Relaxed structures: Pm-3n V3Sn(110) on P6/mmm MgB2(10-10)

3 cells of V3Sn(110) on 10 of MgB2(10-10), with [1-10] along [0001]; the film is strained by +3.8% and +0.2% in the plane and −1.7% along its normal. The learned potential PET-MAD placed the film on the substrate, for up to three pairs of terminations. DFT then relaxed up to 6 Å on each side of the interface, with the rest of the substrate held and the rest of the film rigid, and the same atoms of each slab alone.

The interface (100 B, 50 Mg, 24 Sn and 72 V atoms), relaxed in r2SCAN+rVV10:
246
Lattice="0 6.9829 0 -15.3376 0 0 0 0 40.32" pbc="T T F"
Mg -13.811 0.003 7.363
Mg -10.744 0.003 7.363
Mg -7.676 0.003 7.363
Mg -4.609 0.003 7.363
Mg -1.541 0.003 7.363
Mg -13.811 3.494 7.363
Mg -10.744 3.494 7.363
Mg -7.676 3.494 7.363
Mg -4.609 3.494 7.363
Mg -1.541 3.494 7.363
B -12.272 1.744 8.293
B -9.204 1.744 8.293
B -6.137 1.744 8.293
B -3.069 1.744 8.293
B -0.002 1.744 8.293
B -12.272 5.236 8.293
B -9.204 5.236 8.293
B -6.137 5.236 8.293
B -3.069 5.236 8.293
B -0.002 5.236 8.293
B -13.806 1.746 9.057
B -10.739 1.746 9.057
B -7.671 1.746 9.057
B -4.604 1.746 9.057
B -1.536 1.746 9.057
B -13.806 5.238 9.057
B -10.739 5.238 9.057
B -7.671 5.238 9.057
B -4.604 5.238 9.057
B -1.536 5.238 9.057
Mg -12.272 0 10.002
Mg -9.204 0 10.002
Mg -6.137 0 10.002
Mg -3.069 0 10.002
Mg -0.002 0 10.002
Mg -12.272 3.492 10.002
Mg -9.204 3.492 10.002
Mg -6.137 3.492 10.002
Mg -3.069 3.492 10.002
Mg -0.002 3.492 10.002
B -13.805 1.747 10.856
B -10.737 1.747 10.856
B -7.67 1.747 10.856
B -4.602 1.747 10.856
B -1.535 1.747 10.856
B -13.805 5.239 10.856
B -10.737 5.239 10.856
B -7.67 5.239 10.856
B -4.602 5.239 10.856
B -1.535 5.239 10.856
B -12.271 1.747 11.713
B -9.204 1.747 11.713
B -6.136 1.747 11.713
B -3.069 1.747 11.713
B -0.001 1.747 11.713
B -12.271 5.238 11.713
B -9.204 5.238 11.713
B -6.136 5.238 11.713
B -3.069 5.238 11.713
B -0.001 5.238 11.713
Mg -13.804 0 12.598
Mg -10.736 0 12.598
Mg -7.669 0 12.598
Mg -4.601 0 12.598
Mg -1.534 0 12.598
Mg -13.804 3.491 12.598
Mg -10.736 3.491 12.598
Mg -7.669 3.491 12.598
Mg -4.601 3.491 12.598
Mg -1.534 3.491 12.598
B -12.27 1.746 13.483
B -9.203 1.746 13.483
B -6.135 1.746 13.483
B -3.067 1.746 13.483
B 0 1.746 13.483
B -12.27 5.237 13.483
B -9.203 5.237 13.483
B -6.135 5.237 13.483
B -3.067 5.237 13.483
B 0 5.237 13.483
B -13.804 1.746 14.369
B -10.736 1.746 14.369
B -7.669 1.746 14.369
B -4.601 1.746 14.369
B -1.534 1.746 14.369
B -13.804 5.237 14.369
B -10.736 5.237 14.369
B -7.669 5.237 14.369
B -4.601 5.237 14.369
B -1.534 5.237 14.369
Mg -12.269 0.007 15.2
Mg -3.081 0.015 15.241
Mg -0.009 0.009 15.225
Mg -12.269 3.493 15.201
Mg -9.196 3.485 15.231
Mg -6.137 3.48 15.23
Mg -3.066 3.494 15.236
Mg -0.007 3.501 15.207
Mg -9.194 6.974 15.221
Mg -6.125 6.982 15.265
B -10.725 1.747 16.114
B -13.776 1.754 16.126
B -10.755 5.246 16.142
B -13.831 5.25 16.126
B -7.648 1.731 16.165
B -4.582 1.726 16.218
B -1.505 1.769 16.177
B -7.684 5.217 16.156
B -4.63 5.242 16.159
B -1.565 5.276 16.151
B -12.241 1.759 16.949
B -12.299 5.255 16.945
B -9.206 1.706 16.971
B -15.277 1.8 17.001
B -9.214 5.238 17.034
B -6.16 5.181 17.008
B -0.034 5.235 16.998
B -3.117 5.317 17.02
B -6.121 1.749 17.068
B -3.015 1.737 17.109
Mg -13.801 0.018 17.769
Mg -13.832 3.512 17.815
Mg -10.78 3.456 17.8
Mg -4.567 3.466 17.79
Mg -1.472 3.546 17.823
Mg -7.73 6.934 17.843
Mg -10.704 6.953 17.84
Mg -1.588 0.047 17.861
Mg -7.687 3.439 17.904
Mg -4.588 0.066 18.048
B -9.247 1.714 18.74
B -12.342 5.242 18.682
B -12.217 1.73 18.756
B -15.175 1.8 18.799
B -9.273 5.087 18.817
B -6.233 5.099 18.787
B -3.153 5.284 18.803
B -0.088 5.282 18.771
B -6.146 1.832 18.999
B -2.845 1.865 18.966
B -7.788 1.638 19.529
B -13.613 1.607 19.627
B -10.737 1.7 19.566
B -1.179 2.134 19.712
B -4.74 5.037 19.728
B -10.842 5.067 19.68
B -7.724 5.106 19.732
B -1.661 5.314 19.657
B -13.938 5.373 19.694
B -5.41 3.348 19.918
V -2.99 3.624 20.1
V -12.205 6.793 20.108
V -0.076 6.968 20.075
V -12.588 3.773 20.197
V -6.343 6.717 20.206
V -9.481 3.513 20.303
V -4.454 1.571 20.74
V -0.28 4.216 20.839
V -9.221 1.17 20.948
V -3.329 6.166 21.07
V -6.751 2.082 21.216
V -14.824 1.847 21.332
V -11.999 1.846 21.343
V -2.143 1.612 21.405
V -5.869 4.478 21.673
V -8.251 5.945 21.729
V -13.58 6.134 21.875
V -11.001 4.469 21.97
Sn -0.765 6.745 22.727
Sn -5.655 0.02 22.771
Sn -8.413 3.448 22.822
Sn -13.513 3.588 22.84
Sn -3.311 3.63 22.761
Sn -10.866 6.97 22.828
V -8.224 0.771 23.562
V -13.51 0.921 23.603
V -3.168 0.871 23.578
V -10.924 2.62 23.582
V -0.756 2.587 23.567
V -5.835 2.663 23.582
V -7.052 5.265 24.438
V -9.607 5.248 24.516
V -4.512 5.247 24.523
V -14.755 5.278 24.542
V -12.173 5.258 24.522
V -1.987 5.232 24.622
V -0.679 0.872 25.307
V -3.208 2.651 25.32
V -10.9 0.865 25.419
V -5.796 0.866 25.363
V -13.453 2.644 25.407
V -8.325 2.631 25.391
Sn -13.455 0.013 26.175
Sn -8.342 0.013 26.175
Sn -3.23 0.013 26.175
Sn -10.899 3.504 26.174
Sn -5.787 3.504 26.174
Sn -0.674 3.504 26.174
V -13.455 4.357 26.986
V -8.343 4.357 26.986
V -3.23 4.357 26.986
V -10.899 6.143 26.985
V -5.786 6.143 26.985
V -0.674 6.143 26.985
V -14.733 1.759 27.888
V -12.178 1.76 27.888
V -9.621 1.759 27.888
V -7.065 1.76 27.888
V -4.508 1.759 27.888
V -1.953 1.76 27.888
V -10.902 4.366 28.797
V -5.789 4.366 28.797
V -0.677 4.366 28.797
V -13.458 6.136 28.797
V -8.346 6.136 28.797
V -3.233 6.136 28.797
Sn -10.901 0.018 29.563
Sn -5.788 0.018 29.563
Sn -0.676 0.018 29.563
Sn -13.458 3.499 29.562
Sn -8.345 3.499 29.562
Sn -3.233 3.499 29.562
V -13.458 0.931 30.464
V -8.346 0.931 30.464
V -3.233 0.931 30.464
V -10.902 2.587 30.468
V -5.789 2.587 30.468
V -0.677 2.587 30.468
V -14.735 5.249 31.221
V -12.176 5.247 31.22
V -9.623 5.249 31.221
V -7.064 5.247 31.22
V -4.51 5.249 31.221
V -1.951 5.247 31.22
V -10.897 0.848 32.148
V -5.784 0.848 32.148
V -0.672 0.848 32.148
V -13.456 2.669 32.144
V -8.344 2.669 32.144
V -3.231 2.669 32.144
Sn -10.899 3.528 33.029
Sn -5.786 3.528 33.029
Sn -0.674 3.528 33.029
Sn -13.454 6.969 33.026
Sn -8.341 6.969 33.026
Sn -3.229 6.969 33.026

The strained slab of Pm-3n V3Sn(110) alone (24 Sn and 72 V atoms), relaxed in r2SCAN+rVV10:
96
Lattice="0 6.9829 0 -15.3376 0 0 0 0 26.88" pbc="T T F"
V -10.168 3.361 6.747
V -8.302 4.101 7.338
V -10.002 6.287 7.349
V -3.371 4.075 7.467
V -5.665 5.887 7.489
V -0.976 6.065 7.593
V -11.844 1.904 8.219
V -7.109 1.625 8.321
V -9.542 1.707 8.423
V -4.489 1.679 8.362
V -2.169 1.689 8.358
V -14.755 1.573 8.47
V -5.7 4.34 8.812
V -10.655 4.36 8.886
V -0.875 4.499 8.927
V -8.352 6.05 8.914
V -3.305 6.047 8.938
V -13.833 6.274 8.889
Sn -13.391 3.632 9.716
Sn -11.031 6.872 9.865
Sn -8.28 3.523 9.997
Sn -3.267 3.533 10.039
Sn -5.856 6.882 9.977
Sn -0.872 0.017 10.081
V -13.574 0.882 10.579
V -0.617 2.69 10.595
V -8.411 0.863 10.684
V -3.384 0.893 10.694
V -10.893 2.587 10.657
V -5.801 2.557 10.671
V -14.743 5.226 11.561
V -9.657 5.238 11.619
V -12.212 5.21 11.661
V -7.1 5.224 11.724
V -4.548 5.25 11.687
V -1.99 5.22 11.707
V -13.481 2.683 12.439
V -10.904 0.837 12.484
V -5.807 0.851 12.515
V -8.364 2.622 12.548
V -0.687 0.879 12.578
V -3.255 2.642 12.566
Sn -10.921 3.488 13.286
Sn -5.809 3.488 13.286
Sn -0.696 3.488 13.286
Sn -13.477 6.981 13.288
Sn -8.365 6.981 13.288
Sn -3.252 6.981 13.288
V -13.477 4.341 14.099
V -8.365 4.341 14.099
V -3.252 4.341 14.099
V -10.921 6.127 14.098
V -5.808 6.127 14.098
V -0.696 6.127 14.098
V -14.756 1.743 15.001
V -12.2 1.744 15.001
V -9.643 1.743 15.001
V -7.087 1.744 15.001
V -4.531 1.743 15.001
V -1.975 1.744 15.001
V -10.924 4.35 15.91
V -5.812 4.35 15.91
V -0.699 4.35 15.91
V -13.48 6.121 15.91
V -8.368 6.121 15.91
V -3.255 6.121 15.91
Sn -10.923 0.002 16.676
Sn -5.81 0.002 16.676
Sn -0.698 0.002 16.676
Sn -13.48 3.483 16.675
Sn -8.368 3.483 16.675
Sn -3.255 3.483 16.675
V -13.481 0.915 17.577
V -8.368 0.915 17.577
V -3.256 0.915 17.577
V -10.924 2.571 17.581
V -5.812 2.571 17.581
V -0.699 2.571 17.581
V -14.757 5.233 18.334
V -12.198 5.231 18.332
V -9.645 5.233 18.334
V -7.086 5.231 18.332
V -4.532 5.233 18.334
V -1.973 5.231 18.332
V -10.919 0.832 19.261
V -5.806 0.832 19.261
V -0.694 0.832 19.261
V -13.478 2.653 19.257
V -8.366 2.653 19.257
V -3.253 2.653 19.257
Sn -10.921 3.512 20.142
Sn -5.808 3.512 20.142
Sn -0.696 3.512 20.142
Sn -13.476 6.953 20.139
Sn -8.364 6.953 20.139
Sn -3.251 6.953 20.139

The interface (100 B, 50 Mg, 24 Sn and 72 V atoms), relaxed in r2SCAN+rVV10:
246
Lattice="0 6.9829 0 -15.3376 0 0 0 0 40.32" pbc="T T F"
Mg -13.811 0.003 7.042
Mg -10.744 0.003 7.042
Mg -7.676 0.003 7.042
Mg -4.609 0.003 7.042
Mg -1.541 0.003 7.042
Mg -13.811 3.494 7.042
Mg -10.744 3.494 7.042
Mg -7.676 3.494 7.042
Mg -4.609 3.494 7.042
Mg -1.541 3.494 7.042
B -12.272 1.744 7.973
B -9.204 1.744 7.973
B -6.137 1.744 7.973
B -3.069 1.744 7.973
B -0.002 1.744 7.973
B -12.272 5.236 7.973
B -9.204 5.236 7.973
B -6.137 5.236 7.973
B -3.069 5.236 7.973
B -0.002 5.236 7.973
B -13.806 1.746 8.737
B -10.739 1.746 8.737
B -7.671 1.746 8.737
B -4.604 1.746 8.737
B -1.536 1.746 8.737
B -13.806 5.238 8.737
B -10.739 5.238 8.737
B -7.671 5.238 8.737
B -4.604 5.238 8.737
B -1.536 5.238 8.737
Mg -12.272 0 9.682
Mg -9.204 0 9.682
Mg -6.137 0 9.682
Mg -3.069 0 9.682
Mg -0.002 0 9.682
Mg -12.272 3.492 9.682
Mg -9.204 3.492 9.682
Mg -6.137 3.492 9.682
Mg -3.069 3.492 9.682
Mg -0.002 3.492 9.682
B -13.805 1.747 10.536
B -10.737 1.747 10.536
B -7.67 1.747 10.536
B -4.602 1.747 10.536
B -1.535 1.747 10.536
B -13.805 5.239 10.536
B -10.737 5.239 10.536
B -7.67 5.239 10.536
B -4.602 5.239 10.536
B -1.535 5.239 10.536
B -12.271 1.747 11.393
B -9.204 1.747 11.393
B -6.136 1.747 11.393
B -3.069 1.747 11.393
B -0.001 1.747 11.393
B -12.271 5.238 11.393
B -9.204 5.238 11.393
B -6.136 5.238 11.393
B -3.069 5.238 11.393
B -0.001 5.238 11.393
Mg -13.804 0 12.278
Mg -10.736 0 12.278
Mg -7.669 0 12.278
Mg -4.601 0 12.278
Mg -1.534 0 12.278
Mg -13.804 3.491 12.278
Mg -10.736 3.491 12.278
Mg -7.669 3.491 12.278
Mg -4.601 3.491 12.278
Mg -1.534 3.491 12.278
B -12.27 1.746 13.163
B -9.203 1.746 13.163
B -6.135 1.746 13.163
B -3.067 1.746 13.163
B 0 1.746 13.163
B -12.27 5.237 13.163
B -9.203 5.237 13.163
B -6.135 5.237 13.163
B -3.067 5.237 13.163
B 0 5.237 13.163
B -13.804 1.746 14.049
B -10.736 1.746 14.049
B -7.669 1.746 14.049
B -4.601 1.746 14.049
B -1.534 1.746 14.049
B -13.804 5.237 14.049
B -10.736 5.237 14.049
B -7.669 5.237 14.049
B -4.601 5.237 14.049
B -1.534 5.237 14.049
Mg -12.268 3.496 14.905
Mg -9.199 3.492 14.912
Mg -6.136 3.49 14.916
Mg -3.073 3.494 14.91
Mg -0.002 3.501 14.913
Mg -12.267 6.978 14.909
Mg -9.201 6.976 14.917
Mg -6.133 6.974 14.921
Mg -3.072 6.977 14.913
Mg -0.001 6.972 14.926
B -13.801 1.743 15.798
B -10.731 1.739 15.81
B -7.668 1.732 15.823
B -4.606 1.735 15.814
B -1.538 1.74 15.802
B -13.804 5.24 15.838
B -10.735 5.247 15.838
B -7.666 5.228 15.841
B -4.604 5.242 15.844
B -1.536 5.237 15.843
B -12.259 1.733 16.657
B -9.196 1.73 16.676
B -6.136 1.726 16.683
B -3.08 1.727 16.669
B 0 1.76 16.663
B -12.273 5.239 16.695
B -9.193 5.237 16.701
B -6.142 5.233 16.71
B -3.07 5.232 16.702
B -0.001 5.236 16.75
Mg -13.778 0.003 17.54
Mg -1.561 0.001 17.546
Mg -13.792 3.489 17.517
Mg -10.724 3.518 17.511
Mg -4.622 3.508 17.532
Mg -1.547 3.483 17.519
Mg -10.737 0 17.601
Mg -7.663 0.003 17.591
Mg -7.666 3.474 17.579
Mg -4.597 6.974 17.616
B -12.273 1.748 18.428
B -3.07 1.744 18.444
B 0 1.879 18.408
B -9.19 1.739 18.478
B -6.151 1.738 18.487
B -12.28 5.205 18.489
B -9.203 5.245 18.49
B -6.132 5.225 18.515
B -3.062 5.19 18.497
B -15.336 5.122 18.565
B -10.731 1.868 19.202
B -4.621 1.859 19.234
B -13.755 1.873 19.321
B -1.574 1.87 19.326
B -7.662 1.733 19.402
B -10.742 5.23 19.443
B -13.781 4.997 19.48
B -1.551 4.973 19.488
B -7.666 5.163 19.495
B -4.603 5.211 19.479
Sn -15.327 0.154 20.025
V -12.233 3.494 19.958
V -9.279 3.545 20.026
V -3.1 3.494 19.96
V -6.107 3.539 20.069
V -12.408 6.7 20.146
V -9.078 6.788 20.086
V -6.233 6.805 20.109
V -15.335 3.38 20.164
V -2.898 6.652 20.159
Sn -10.884 1.515 21.494
Sn -4.336 1.5 21.502
V -13.793 1.857 21.619
V -1.477 1.856 21.622
V -7.963 2.196 21.612
V -10.669 5.684 21.614
V -4.688 5.712 21.694
V -7.65 4.521 21.801
V -12.988 4.444 22.046
V -2.275 4.42 22.009
V -15.268 6.069 22.371
Sn -7.523 6.895 22.945
Sn -15.308 3.474 23.112
Sn -5.338 3.526 23.092
Sn -10.01 3.602 23.123
Sn -12.71 6.888 23.144
Sn -2.49 6.853 23.131
V -12.694 2.637 23.829
V -2.597 2.622 23.818
V -15.281 0.822 23.851
V -9.968 0.862 23.949
V -5.09 0.792 23.969
V -7.688 2.523 23.997
V -14.031 5.192 24.797
V -11.445 5.188 24.813
V -3.84 5.182 24.775
V -1.231 5.175 24.826
V -8.861 5.299 24.841
V -6.372 5.259 24.844
V -12.752 0.815 25.679
V -7.639 0.815 25.679
V -2.527 0.815 25.679
V -15.308 2.601 25.68
V -10.196 2.601 25.68
V -5.083 2.601 25.68
Sn -12.752 3.454 26.491
Sn -7.64 3.454 26.491
Sn -2.527 3.454 26.491
Sn -15.308 6.946 26.492
Sn -10.196 6.946 26.492
Sn -5.083 6.946 26.492
V -15.309 4.306 27.303
V -10.196 4.306 27.303
V -5.083 4.306 27.303
V -12.752 6.092 27.303
V -7.639 6.092 27.303
V -2.527 6.092 27.303
V -14.016 1.693 28.127
V -11.484 1.692 28.138
V -8.903 1.693 28.127
V -6.371 1.692 28.138
V -3.791 1.693 28.127
V -1.259 1.692 28.138
V -12.741 4.329 29.119
V -7.629 4.329 29.119
V -2.516 4.329 29.119
V -15.327 6.095 29.144
V -10.214 6.095 29.144
V -5.102 6.095 29.144
Sn -15.296 3.396 29.817
Sn -10.184 3.396 29.817
Sn -5.071 3.396 29.817
Sn -12.774 6.978 29.858
Sn -7.662 6.978 29.858
Sn -2.549 6.978 29.858
V -12.732 2.561 30.835
V -7.62 2.561 30.835
V -2.507 2.561 30.835
V -15.331 0.873 30.918
V -10.218 0.873 30.918
V -5.105 0.873 30.918
V -14.062 5.179 31.482
V -11.404 5.219 31.461
V -8.95 5.179 31.482
V -6.292 5.219 31.461
V -3.837 5.179 31.482
V -1.179 5.219 31.461
V -12.618 1.025 32.331
V -7.505 1.025 32.331
V -2.393 1.025 32.331
V -15.241 2.837 32.421
V -10.129 2.837 32.421
V -5.016 2.837 32.421
Sn -12.678 3.631 33.4
Sn -7.565 3.631 33.4
Sn -2.453 3.631 33.4

The strained slab of Pm-3n V3Sn(110) alone (24 Sn and 72 V atoms), relaxed in r2SCAN+rVV10:
96
Lattice="0 6.9829 0 -15.3376 0 0 0 0 26.88" pbc="T T F"
Sn -5.381 0.118 6.518
Sn -0.336 0.071 6.572
Sn -10.481 6.932 6.585
V -0.522 4.327 7.549
V -9.287 4.431 7.452
V -5.814 4.427 7.506
V -2.891 6.34 7.487
V -13.164 6.388 7.519
V -7.923 6.375 7.464
V -14.065 1.603 8.419
V -3.849 1.631 8.396
V -11.64 1.713 8.434
V -9.016 1.583 8.463
V -1.4 1.729 8.49
V -6.508 1.756 8.461
V -2.441 4.335 8.978
V -12.891 4.322 9.136
V -7.586 4.349 9.11
V -15.294 6.005 9.12
V -5.074 6.061 9.057
V -10.137 6.096 9.174
Sn -10.212 3.513 9.966
Sn -5.059 3.493 10.005
Sn -0.006 3.448 10.063
Sn -12.747 6.884 10.106
Sn -7.62 6.876 10.1
Sn -2.556 6.863 10.089
V -12.756 2.636 10.748
V -10.18 0.845 10.772
V -5.124 0.825 10.788
V -0.015 0.805 10.797
V -7.648 2.541 10.818
V -2.554 2.579 10.791
V -14.039 5.148 11.744
V -11.464 5.161 11.767
V -8.928 5.171 11.775
V -6.351 5.176 11.795
V -3.821 5.16 11.8
V -1.26 5.191 11.79
V -12.746 0.801 12.626
V -7.633 0.801 12.626
V -2.521 0.801 12.626
V -15.302 2.586 12.626
V -10.19 2.586 12.626
V -5.077 2.586 12.626
Sn -12.746 3.439 13.438
Sn -7.634 3.439 13.438
Sn -2.521 3.439 13.438
Sn -15.302 6.931 13.439
Sn -10.19 6.931 13.439
Sn -5.077 6.931 13.439
V -15.303 4.292 14.25
V -10.19 4.292 14.25
V -5.078 4.292 14.25
V -12.746 6.078 14.249
V -7.633 6.078 14.249
V -2.521 6.078 14.249
V -14.01 1.678 15.073
V -11.478 1.677 15.085
V -8.897 1.678 15.073
V -6.365 1.677 15.085
V -3.785 1.678 15.073
V -1.253 1.677 15.085
V -12.735 4.315 16.066
V -7.623 4.315 16.066
V -2.51 4.315 16.066
V -15.321 6.08 16.091
V -10.209 6.08 16.091
V -5.096 6.08 16.091
Sn -15.29 3.381 16.764
Sn -10.178 3.381 16.764
Sn -5.065 3.381 16.764
Sn -12.768 6.963 16.804
Sn -7.656 6.963 16.804
Sn -2.543 6.963 16.804
V -12.726 2.546 17.782
V -7.614 2.546 17.782
V -2.502 2.546 17.782
V -15.325 0.858 17.864
V -10.212 0.858 17.864
V -5.099 0.858 17.864
V -14.056 5.165 18.429
V -11.398 5.204 18.408
V -8.944 5.165 18.429
V -6.286 5.204 18.408
V -3.831 5.165 18.429
V -1.173 5.204 18.408
V -12.612 1.01 19.277
V -7.5 1.01 19.277
V -2.387 1.01 19.277
V -15.235 2.822 19.367
V -10.123 2.822 19.367
V -5.01 2.822 19.367
Sn -12.672 3.616 20.346
Sn -7.559 3.616 20.346
Sn -2.447 3.616 20.346
